Relaxed crystal structures

Li2SrTiO4 (I-42m), relaxed in r2SCAN:
{"group": "I-42m", "cell": {"a": 5.313, "c": 6.808}, "sites": [["Li", "4d", 0, 0.5, 0.25], ["Sr", "2b", 0, 0, 0.5], ["Ti", "2a", 0, 0, 0], ["O", "8i", 0.1976, 0.1976, 0.1557]]}

Li2BaTiO4 (I-42m), relaxed in r2SCAN:
{"group": "I-42m", "cell": {"a": 5.439, "c": 7.186}, "sites": [["Li", "4d", 0, 0.5, 0.25], ["Ba", "2b", 0, 0, 0.5], ["Ti", "2a", 0, 0, 0], ["O", "8i", 0.1898, 0.1898, 0.1527]]}
